Relaxed surfaces of Bi2Se3O10 (C2/c)

Miller indices refer to the conventional cell with roughly a = 15.9 Å, b = 7.4 Å, c = 8.0 Å, beta = 112.9°. A slab's termination, or an adsorbate's site, needn't be the most stable one. Unless it was free, the lattice is the bulk crystal's, which may come from another functional.

A (310) slab (12 Bi, 60 O and 18 Se atoms), relaxed in r2SCAN:
90
Lattice="8.0882 0 0 -3.1199 13.5389 0 0 0 25.885" pbc="T T F"
O 3.806 4.201 6.992
O -0.112 7.193 7.566
O 3.28 13.105 7.625
Bi 5.57 5.697 7.706
O 3.964 7.308 7.658
O 2.681 9.665 7.652
Bi 5.173 1.403 7.876
Se 4.869 12.585 7.995
O 0.702 0.525 8.212
O 6.599 3.64 8.209
O 5.375 9.542 8.2
Se 3.871 8.829 8.338
Se 3.009 4.181 8.483
Se 0.819 11.711 8.644
O 3.293 2.497 8.917
O -0.838 11.504 8.925
O 0.811 13.479 8.925
Se -0.147 7.318 9.184
O 4.273 4.969 9.345
O 6.549 6.435 9.612
O 6.199 1.652 9.73
O 0.543 2.9 9.685
O 4.664 12.085 9.654
Se 6.981 3.22 9.834
O -0.272 8.847 9.814
O 1.163 6.706 9.979
O 3.748 8.701 10.001
Bi 1.806 1.123 10.116
O 1.562 11.237 10.083
Bi -2.11 10.326 10.378
Bi 2.688 12.732 11.407
O 0.014 0.962 11.716
Bi 1.96 8.469 11.651
O -0.989 11.954 11.68
O 2.428 2.927 11.787
O 3.987 0.859 11.896
O 3.199 6.684 11.961
Se 4.86 6.35 12.122
O 3.875 10.958 12.055
O 5.136 3.316 12.258
O 5.605 7.872 12.292
Se 3.801 2.378 12.512
Se 0.84 5.393 12.751
O -0.163 9.746 12.859
O 1.409 11.801 12.926
O -0.832 5.067 12.959
O 0.74 7.122 13.026
Se -0.263 11.475 13.134
Se -0.104 0.952 13.373
O 6.649 0.013 13.627
O 3.06 8.997 13.593
O 4.79 5.91 13.83
Se 3.805 10.519 13.763
O 5.466 10.184 13.924
O -0.29 2.47 13.989
O 1.269 0.403 14.098
O 3.682 2.367 14.169
O 1.566 4.914 14.205
Bi -1.383 8.399 14.234
Bi 5.977 4.137 14.478
Bi 2.687 6.542 15.507
Bi 1.891 2.206 15.769
O -0.985 5.631 15.802
O 4.917 8.168 15.884
O -0.586 10.163 15.906
Se 4.804 0.109 16.051
O 0.848 8.021 16.071
O 3.154 0.429 16.2
O 5.586 1.677 16.155
O 4.001 4.783 16.231
O 2.116 10.434 16.273
O 4.392 11.9 16.54
Se 0.724 9.551 16.701
O 0.404 0.833 16.968
O -0.234 3.39 16.96
O 1.415 5.364 16.959
Se -0.242 5.157 17.241
Se -2.432 12.687 17.402
Se 4.794 8.039 17.546
O 2.995 2.805 17.673
O 3.29 7.326 17.685
O 2.066 13.228 17.676
Se 3.796 4.284 17.89
Bi 6.612 1.927 18.009
O 5.984 7.203 18.233
O 4.701 9.56 18.227
Bi 3.095 11.172 18.179
O 5.385 3.763 18.26
O 0.688 9.675 18.319
O 4.859 12.667 18.893

A (31-1) slab (12 Bi, 60 O and 18 Se atoms), relaxed in r2SCAN:
90
Lattice="9.6591 0 0 -1.1919 11.0156 0 0 0 27.3244" pbc="T T F"
Se 1.072 4.936 7.42
O 5.419 7.221 7.383
O -0.374 4.1 7.497
O 0.629 6.356 8.291
O 1.307 1.056 8.505
O 2.011 3.98 8.538
Bi 8.022 6.411 8.685
Se 2.943 1.429 8.778
O 8.532 8.617 8.798
O 4.969 3.826 8.94
Se 4.779 7.364 8.863
O 3.419 6.416 9.101
O 2.381 10.913 9.144
O 4.186 8.869 9.229
Bi 9.128 1.976 9.292
O 7.403 10.904 9.468
O 7.559 4.298 9.752
Bi 1.739 8.874 9.767
O 5.986 6.945 9.942
O 6.663 1.89 9.964
Se 6.159 3.459 10.015
Se 8.078 9.508 10.197
O 2.881 2.146 10.368
Bi 3.018 4.509 10.386
O -0.004 9.959 10.724
O 8.624 6.693 10.755
O 0.744 4.692 10.882
O 0.065 1.749 11.428
O 5.474 3.869 11.468
Se 4.194 10.565 11.456
O 1.405 7.149 11.62
O 2.706 9.595 11.614
Se 0.102 5.953 11.791
O 4.842 0.858 12.41
O 4.265 6.545 12.453
O 5.141 9.653 12.531
Bi 2.608 1.051 12.682
Se 8.95 2.03 12.903
O 3.015 3.244 12.904
O 8.25 3.52 12.902
Se 5.855 6.976 12.898
O 7.751 0.951 13.163
O 7.921 9.122 13.371
Bi 2.584 7.597 13.548
O 6.493 5.541 13.563
Bi 5.883 3.418 13.777
O 1.974 5.475 13.761
O 0.546 1.894 13.953
O 0.716 10.064 14.161
Se 2.613 4.039 14.426
O 0.217 7.496 14.423
O 5.452 7.772 14.42
Se -0.483 8.986 14.422
Bi 5.859 9.965 14.643
O 3.327 1.363 14.793
O 4.203 4.471 14.872
O 3.625 10.158 14.914
Se 8.365 5.063 15.533
O 5.761 1.42 15.71
O 7.062 3.867 15.704
Se 4.273 0.451 15.868
O 2.993 7.147 15.857
O 8.403 9.266 15.897
O 7.724 6.323 16.443
O 8.472 1.057 16.601
O -0.157 4.323 16.569
Bi 5.45 6.507 16.938
O 5.586 8.87 16.956
Se 0.389 1.508 17.128
Se 2.308 7.557 17.309
O 2.481 4.071 17.382
O 1.804 9.126 17.361
Bi 6.729 2.142 17.557
O 0.908 6.717 17.572
O 1.065 0.112 17.857
Bi -0.66 9.04 18.032
O 4.281 2.147 18.095
O 6.086 0.103 18.18
O 5.048 4.6 18.224
O 3.499 7.19 18.384
O -0.065 2.399 18.527
Se 3.688 3.652 18.461
Se 5.524 9.587 18.546
Bi 0.445 4.605 18.639
O 6.456 7.036 18.786
O 7.16 9.96 18.82
O 7.838 4.659 19.033
O 8.841 6.915 19.827
O 3.048 3.794 19.942
Se 7.395 6.08 19.905

A (110) slab (8 Bi, 40 O and 12 Se atoms), relaxed in r2SCAN:
60
Lattice="8.0882 0 0 -3.1199 8.2834 0 0 0 28.4303" pbc="T T F"
O 3.849 2.26 7.562
Se 2.939 0.861 7.96
O 1.367 1.322 8.169
O 6.763 1.483 8.899
Se 3.945 8.071 8.983
Bi 4.967 2.779 9.438
O 5.402 5.476 9.385
O -0.12 6.513 9.358
O 2.428 7.47 9.412
O 3.425 1.017 9.693
O -0.68 3.907 9.962
O 2.892 3.862 10.115
Se -1.199 5.47 10.066
O 4.848 8.158 10.46
Bi 0.756 1.941 10.616
Bi 1.018 7.683 11.117
O 5.218 1.451 11.483
Se 2.951 4.462 11.664
O -1.147 5.948 11.659
O 2.72 6.092 11.755
O 1.939 0.688 12.165
O 4.482 4.277 12.272
O -0.521 2.127 12.482
O 1.793 3.648 12.483
Se 6 1.797 12.998
Bi 5.121 6.657 13.076
O 6.175 0.167 13.565
Se 1.953 1.171 13.844
O 0.612 6.417 13.938
O 3.632 0.942 14.111
O -1.783 5.24 14.319
O -1.884 8.049 14.492
Se -0.104 5.011 14.586
O 3.761 6.016 14.865
Se 3.937 4.386 15.432
Bi 1.695 7.809 15.354
O 0.055 2.534 15.947
O 2.37 4.056 15.949
O 5.455 1.905 16.158
O -0.091 5.495 16.265
O 7.216 0.09 16.676
O 2.995 0.234 16.771
Se 6.986 1.72 16.766
O 4.719 4.732 16.948
Bi -2.29 6.783 17.313
Bi 1.092 4.241 17.815
O 1.969 6.308 17.97
O 7.045 2.32 18.315
Se 3.047 0.712 18.365
O 2.529 2.276 18.468
O -1.576 5.166 18.737
O 4.534 0.706 19.045
Bi 4.97 3.403 18.993
O 4.389 6.996 19.019
O -1.152 7.953 19.072
Se 2.872 6.394 19.448
O 3.173 4.699 19.532
O 0.481 4.86 20.262
Se -1.091 5.321 20.47
O 6.088 3.923 20.869

A (11-1) slab (8 Bi, 40 O and 12 Se atoms), relaxed in r2SCAN with the first 28 atoms held:
60
Lattice="8.8514 0 0 -2.7612 9.256 0 0 0 25.3584" pbc="T T F"
Bi 5.908 3.174 10.608
Se 2.176 2.326 10.706
O 4.446 5.262 10.698
O 1.548 0.819 10.948
O -1.402 4.76 11.093
Se 7.365 0.075 11.198
O 3.752 2.149 11.172
O -1.049 7.301 11.363
O 7.332 1.722 11.628
O 1.385 3.489 11.576
Bi 0.728 8.589 11.674
O 1.664 6.523 11.862
Se 7.01 6.047 12.206
O 4.152 8.505 12.621
O 5.565 3.687 12.738
Se 2.707 6.145 13.152
O -0.797 5.669 13.496
O 5.147 1.214 13.73
Bi 0.138 3.603 13.685
O -0.519 8.703 13.782
O 1.916 4.891 13.995
O -0.125 0.787 14.186
Se 5.114 2.861 14.16
O 2.269 7.432 14.265
O 2.08 2.117 14.41
Se 1.452 0.61 14.652
O 5.272 6.93 14.66
Bi 3.81 9.018 14.75
O 0.779 8.394 6.949
Se 7.3 2.205 7.594
O 7.885 0.654 7.919
O 5.706 1.858 8.144
O -0.375 6.281 8.127
Se -0.305 8.003 8.13
O 5.02 4.662 8.194
Bi 3.011 8.752 8.249
O 2.581 5.875 8.751
O 7.872 3.197 8.918
O 4.741 7.296 8.927
Se 4.216 5.719 9.116
O 2.033 2.899 9.166
Bi 0.535 4.869 9.528
O 0.857 8.282 9.471
O 5.812 0.003 10.394
O 6.667 2.933 14.965
Bi 0.331 7.323 15.83
O 0.009 3.91 15.887
O 1.594 0.037 16.192
Se 5.502 6.473 16.242
O 4.977 4.896 16.432
O 1.846 8.995 16.44
O -1.715 6.317 16.607
Bi 6.707 3.44 17.109
O 6.773 1.078 17.214
Se 1.171 4.189 17.228
O 1.242 5.911 17.231
O 4.698 7.53 17.164
O 4.594 2.282 17.439
Se 5.179 0.731 17.765
O 0.088 3.798 18.409

A (111) slab (12 Bi, 60 O and 18 Se atoms), relaxed in r2SCAN with the first 46 atoms held:
90
Lattice="8.8514 0 0 -0.3884 11.0731 0 0 0 30.4002" pbc="T T F"
O 5.51 6.026 11.834
O 2.98 2.708 11.867
O 2.639 8.474 12.076
Se 3.124 1.107 12.245
O 4.7 0.625 12.374
O 8.223 5.45 12.557
O 8.28 0.129 12.753
Se 0.416 4.128 12.801
Se 4.719 5.059 12.995
O 5.706 9.059 13.044
O 5.762 3.737 13.239
O 0.434 8.562 13.422
Se 2.011 8.08 13.551
O 2.495 0.713 13.72
O 2.154 6.48 13.929
O 8.475 3.162 13.962
Se 8.312 0.389 14.434
O 5.157 6.035 14.389
Bi 7.13 7.896 14.385
O 6.75 1.168 14.637
O 2.801 8.827 14.796
O 7.473 9.962 15.112
Bi 4.049 10.913 15.125
Bi 6.698 3.339 15.276
O 3.274 4.29 15.289
O 7.945 5.426 15.604
O 4.384 2.011 15.763
Se 2.823 2.791 15.966
Bi 3.616 6.357 16.016
O 5.589 8.217 16.012
O 2.659 0.018 16.438
O -0.259 7.773 16.471
O 8.639 2.466 16.68
Se -0.116 6.172 16.849
O 1.46 5.691 16.978
O 4.984 10.515 17.161
O 5.04 5.194 17.357
Se 6.028 9.193 17.405
O 2.855 3.051 17.647
Se 1.479 10.124 17.599
O 2.523 8.803 17.843
O 6.435 2.554 18.026
Se 8.011 2.072 18.155
O 8.107 5.778 18.324
O 8.154 0.472 18.533
O 5.236 8.227 18.566
O 6.08 3.021 7.509
O 1.206 1.358 7.889
Se 8.697 0.424 8.244
O 8.008 6.607 8.337
Se 0.792 6.441 8.541
O 3.678 3.359 8.762
O 0.103 10.014 8.785
Se 5.253 2.845 8.87
O 0.811 4.878 9.327
O 5.291 1.303 9.514
Bi 1.615 2.731 9.72
O 8.393 1.261 9.755
O 1.062 7.379 9.992
O 5.978 3.685 10.159
Bi 7.286 5.562 10.549
O 6.353 10.283 10.701
Bi 0.412 9.261 10.849
O 2.311 0.378 10.989
O 7.279 7.97 11.173
Bi 6.777 1.33 11.348
O -0.052 3.258 11.39
Se 5.753 8.828 11.355
Se 4.994 5.424 19.045
O 1.947 10.994 19.01
Bi 4.358 1.85 19.052
O 3.467 6.283 19.227
O -0.028 2.802 19.411
Bi 1.483 4.992 19.551
O 4.393 3.969 19.7
Bi 3.46 8.69 19.851
O 4.768 10.567 20.241
O 0.832 6.873 20.408
O 2.741 1.918 20.645
Bi 0.669 0.449 20.68
O 5.843 1.877 20.886
O 1.084 9.374 21.073
Se 5.881 0.335 21.531
O 1.792 4.239 21.615
O 7.068 10.893 21.638
Se 1.103 7.812 21.86
O 2.738 7.645 22.063
Se 2.438 2.755 22.156
O 1.078 1.822 22.511
O 5.054 0.158 22.891

A (10-1) slab (12 Bi, 60 O and 18 Se atoms), relaxed in r2SCAN:
90
Lattice="7.5726 0 0 0 14.8502 0 0 0 26.9687" pbc="T T F"
O 2.503 2.339 7.562
O 1.283 9.764 7.562
Bi 2.934 4.61 7.712
Bi 0.853 12.035 7.712
O 5.128 6.845 7.825
O 6.231 14.27 7.825
O 0.974 4.743 8.459
O 2.813 12.168 8.459
Se 3.602 1.764 8.715
Se 0.184 9.189 8.715
O 4.176 3.395 9.068
O 7.183 10.82 9.068
Se 4.513 7.07 9.31
Se 6.846 14.495 9.31
O 3.188 6.004 9.411
O 0.599 13.429 9.411
O 7.378 1.155 9.627
O 3.981 8.58 9.627
O 2.731 1.348 10.099
Se 0.607 5.029 10.146
O 1.056 8.773 10.099
Se 3.18 12.454 10.146
O 6.893 3.916 10.234
O 4.466 11.341 10.234
O 5.522 6.562 10.529
O 5.837 13.987 10.529
O 1.804 4.072 10.893
O 1.982 11.497 10.893
Bi 5.028 4.315 11.413
Bi 6.331 11.74 11.413
Bi 1.155 2.031 11.558
Bi 2.631 9.456 11.558
O 5.583 2.216 12.105
O 5.776 9.641 12.105
O 1.965 7.046 12.152
O 1.821 14.471 12.152
Se 4.348 1.144 12.603
Se 7.011 8.569 12.603
O 6.651 5.041 12.723
O 4.708 12.466 12.723
O 3.058 2.306 12.792
O 0.728 9.731 12.792
O 3.799 5.324 13.28
O 7.56 12.749 13.28
Se 2.862 6.67 13.484
Se 0.925 14.095 13.484
O 7.56 0.591 13.689
O 3.799 8.016 13.689
O 4.708 0.874 14.246
O 0.728 3.609 14.177
O 6.651 8.299 14.246
O 3.058 11.034 14.177
Se 7.011 4.771 14.366
Se 4.348 12.196 14.366
O 1.965 6.294 14.816
O 1.821 13.719 14.816
O 5.776 3.699 14.864
O 5.583 11.124 14.864
Bi 2.631 3.884 15.41
Bi 1.155 11.309 15.41
Bi 6.331 1.6 15.556
Bi 5.028 9.025 15.556
O 1.982 1.843 16.075
O 1.804 9.268 16.075
O 5.522 6.779 16.44
O 5.837 14.204 16.44
O 4.466 1.999 16.734
O 6.893 9.424 16.734
Se 3.18 0.886 16.822
Se 0.607 8.311 16.822
O 1.056 4.567 16.869
O 2.731 11.992 16.869
O 3.981 4.76 17.341
O 7.378 12.185 17.341
O 3.188 7.336 17.558
O 0.599 14.761 17.558
Se 4.513 6.27 17.659
Se 6.846 13.695 17.659
O 7.183 2.52 17.9
O 4.176 9.945 17.9
Se 0.184 4.151 18.254
Se 3.602 11.576 18.254
O 2.813 1.172 18.51
O 0.974 8.597 18.51
O 5.128 6.495 19.144
O 6.231 13.92 19.144
Bi 0.853 1.305 19.257
Bi 2.934 8.73 19.257
O 1.283 3.576 19.407
O 2.503 11.001 19.407

A (110) slab (8 Bi, 40 O and 12 Se atoms), relaxed in r2SCAN with the first 20 atoms held:
60
Lattice="8.0882 0 0 -3.1199 8.2834 0 0 0 27.8777" pbc="T T F"
O 2.06 0.751 11.879
O 1.593 3.785 11.973
O -0.413 1.833 12.226
O 4.3 4.286 12.231
Se 6.017 1.69 12.6
Bi 5.064 6.648 12.815
O 6.104 0.054 13.235
Se 1.973 1.187 13.579
O 0.628 6.394 13.689
O 3.631 0.966 13.912
O -1.783 5.217 13.965
O -1.9 8.072 14.189
Se -0.125 4.995 14.299
O 3.833 6.129 14.643
Bi 1.753 7.817 15.063
Se 3.919 4.492 15.277
O 5.637 1.897 15.647
O 2.261 4.35 15.652
O 0.256 2.398 15.904
O -0.211 5.432 15.999
O 3.821 2.133 7.133
Se 2.903 0.753 7.566
O 1.344 1.241 7.766
O 6.749 1.418 8.38
Se 3.966 8.03 8.571
Bi 4.992 2.668 8.975
O 5.48 5.393 8.985
O 2.431 7.444 8.986
O 0.036 6.204 9.056
O 3.392 0.931 9.307
O 3.04 3.803 9.829
Se -1.187 5.345 9.787
O -0.82 3.732 9.889
O 4.829 8.151 10.068
Bi 0.82 1.882 10.339
Bi 1.043 7.594 10.701
O 5.302 1.369 11.065
Se 2.924 4.478 11.336
O -1.207 6.002 11.308
O 2.791 6.124 11.311
Se 7.013 1.704 16.542
O 7.146 0.058 16.567
O 3.055 0.18 16.57
O 4.635 4.814 16.813
Bi -2.315 6.872 17.177
Bi 1.028 4.301 17.539
O 1.988 6.315 17.81
O 6.897 2.379 18.049
O 2.668 2.45 17.989
Se 3.035 0.837 18.091
O -1.543 5.252 18.571
O -1.307 8.262 18.821
O 4.457 0.79 18.893
Bi 4.944 3.515 18.902
O 4.386 7.022 18.892
Se 2.85 6.436 19.307
O 3.188 4.765 19.497
O 0.504 4.941 20.112
Se -1.054 5.429 20.312
O 6.115 4.05 20.745

A (22-1) slab (16 Bi, 80 O and 24 Se atoms), relaxed in r2SCAN:
120
Lattice="8.8514 0 0 0.0897 15.4622 0 0 0 28.267" pbc="T T F"
O 5.356 0.127 7.482
O 7.957 9.648 7.932
O 3.395 13.779 8.072
O 3.79 7.867 8.205
Se 4.17 0.963 8.343
O 4.656 2.618 8.339
O 2.407 11.314 8.372
O 8.439 5.141 8.731
O 5.484 10.597 8.65
O 7.313 1.958 8.856
O 6.239 6.833 8.917
Se 7.112 10.43 9.081
Se 2.421 12.877 9.057
Bi 5.752 13.941 9.111
Se 1.173 4.711 9.185
O 4.151 5.302 9.237
Se 4.619 6.882 9.229
Bi 6.179 3.786 9.293
O 7.625 11.94 9.448
Se 8.386 0.956 9.696
Bi 8.449 7.509 9.651
Bi 3.595 9.966 9.679
O 7.708 14.912 9.706
O 4.657 0.283 9.896
O 0.902 3.309 10.146
O 1.4 6.023 10.273
O 3.724 12.484 10.254
O 7.185 9.429 10.423
O 4.374 7.59 10.726
O 1.308 8.783 10.68
O 5.216 3.007 11.153
O 8.022 1.457 11.337
O 2.083 1.087 11.4
O 5.915 13.592 11.548
O 2.011 11.036 11.608
O 7.877 7.195 11.73
O 7.863 4.539 11.831
O 4.633 10.358 11.848
O 2.807 4.07 12.023
Se 0.989 9.736 12.084
Se 7.456 13.171 12.229
O 1.714 13.919 12.151
Bi 0.59 2.935 12.276
Se 4.377 3.764 12.398
Bi 2.886 6.861 12.518
Bi 3.633 12.403 12.5
Se 2.299 15.414 12.577
O 5 5.254 12.704
Bi 5.982 0.659 12.807
Se 7.823 5.907 12.848
Se 5.573 9.446 12.973
O 3.858 15.044 12.984
O 1.931 8.83 13.184
O 4.633 8.082 13.337
O 6.975 11.9 13.256
O 7.568 14.515 13.301
O 0.637 5.884 13.447
O 4.536 2.67 13.612
O 1.426 0.618 13.871
O 7.481 1.979 13.88
O 5.088 10.341 14.387
O 2.292 11.702 14.396
O 8.033 9.65 14.655
O 3.081 6.435 14.82
O 7.936 4.238 14.93
O 5.593 0.42 15.011
O 5.09 13.267 14.966
O 1.786 3.49 15.083
Se 6.996 2.874 15.294
O 8.8 12.738 15.283
Se 4.745 6.413 15.419
Bi 6.587 11.661 15.46
O 7.569 7.066 15.563
Bi 0.831 5.459 15.749
Se 1.508 12.368 15.69
Bi 0.174 15.38 15.767
Se 8.192 8.556 15.869
Bi 3.127 9.385 15.991
Se 5.202 14.611 16.039
O 2.093 13.863 16.116
Se 2.728 2.584 16.183
O 0.91 8.25 16.244
O 7.935 1.962 16.419
O 4.706 7.781 16.437
O 4.692 5.125 16.537
O 1.706 1.284 16.659
O 6.743 14.191 16.719
O 4.547 10.863 16.93
O 1.634 11.233 16.867
O 7.352 9.313 17.114
O 8.195 4.73 17.541
O 2.41 3.537 17.587
O 5.384 2.891 17.844
O 2.317 6.297 17.994
O 8.935 15.298 18.013
O 2.815 9.011 18.121
O 7.912 12.037 18.371
Bi 0.123 2.354 18.589
Bi 4.12 4.811 18.616
Se 4.182 11.364 18.571
O 4.95 12.87 18.562
O 4.944 0.38 18.819
Se 7.95 5.438 19.038
O 8.417 7.018 19.03
Bi 6.39 8.534 18.974
Se 2.545 7.609 19.082
Se 5.456 1.89 19.186
Bi 6.907 13.842 19.156
Se 1.386 14.905 19.21
O 6.33 5.487 19.35
O 5.256 10.362 19.411
O 4.13 7.179 19.536
O 7.084 1.723 19.617
O 1.31 1.006 19.896
O 7.913 9.702 19.928
Se 8.399 11.357 19.924
O 8.779 4.453 20.062
O 0.412 14.003 20.195
O 4.612 2.672 20.335
O 7.213 12.193 20.785
